Relaxed point defects in Ni7PdSi8 (P-1)

Each is one defect in a periodic cell, named by the atoms that it adds and removes. Nearby atoms may have rearranged, and its site needn't be the most stable one. Unless it was free, the lattice is the bulk crystal's, which may come from another functional.

One interstitial S atom (Ni28Pd4SSi32), relaxed in r2SCAN with the lattice free:
65
Lattice="-4.1785 3.8791 6.8437 8.3716 -7.7638 -0.0125 2.8154 11.4826 6.8306" pbc="T T T"
Ni 5.539 -5.086 0.886
Si 0.286 1.012 0.889
Ni 1.307 -1.024 1.041
Si 4.523 -2.958 1.085
Ni 5.144 -1.203 2.525
Si 2.951 -0.351 2.525
Ni -1.305 1.228 2.53
Ni 0.984 2.673 2.542
Si 7.151 -4.288 2.582
Ni 2.873 -2.64 2.573
Si 0.453 0.977 4.017
Ni 5.478 -4.92 4.051
Si 4.492 -2.864 4.162
Ni 6.807 -2.679 4.208
Ni 1.363 -1.185 4.165
Ni 9.038 -1.235 4.219
Si 4.842 0.394 4.194
Ni 2.652 1.222 4.24
Ni 4.855 2.658 4.22
Si 0.656 4.256 4.228
Si 3.806 4.772 4.192
Si 7.999 0.925 4.268
Pd 5.161 -1.267 5.946
Si 7.522 -1.08 5.937
Si 2.804 -0.425 5.872
Ni 6.4 1.136 5.906
Ni 8.625 2.582 5.918
Ni 0.978 2.745 5.913
Si 3.287 2.903 5.9
Si 6.382 3.406 5.935
Ni 2.184 4.975 5.937
Pd 4.503 6.372 5.949
Si 2.16 7.246 5.895
S -0.626 1.195 5.954
Si -1.487 3.511 5.954
Pd 2.628 1.216 7.629
Si 8.343 4.114 7.65
Si -0.487 8.691 7.641
Pd 1.859 8.904 7.636
Si 4.972 0.392 7.697
Ni 4.867 2.674 7.659
Si 0.672 4.234 7.657
Si 3.784 4.769 7.691
Ni 6.098 4.95 7.692
Ni -1.558 5.079 7.678
Ni 0.649 6.498 7.674
Si 4.165 8.037 7.953
Si 6.657 6.581 9.331
Si 3.266 2.872 9.412
Si 6.359 3.39 9.377
Ni 2.212 4.959 9.391
Ni 4.426 6.354 9.416
Si -0.921 6.697 9.365
Si 2.206 7.213 9.393
Ni -1.968 8.867 9.396
Ni 0.226 10.282 9.351
Si 2.473 10.556 9.451
Si -0.107 11.966 10.785
Ni 1.923 8.839 11.021
Ni 6.084 5.015 11.099
Si 4.148 8 11.059
Si 6.739 6.744 12.729
Ni 5.678 8.787 12.765
Si 2.778 10.079 12.779
Ni -0.107 12.832 12.798
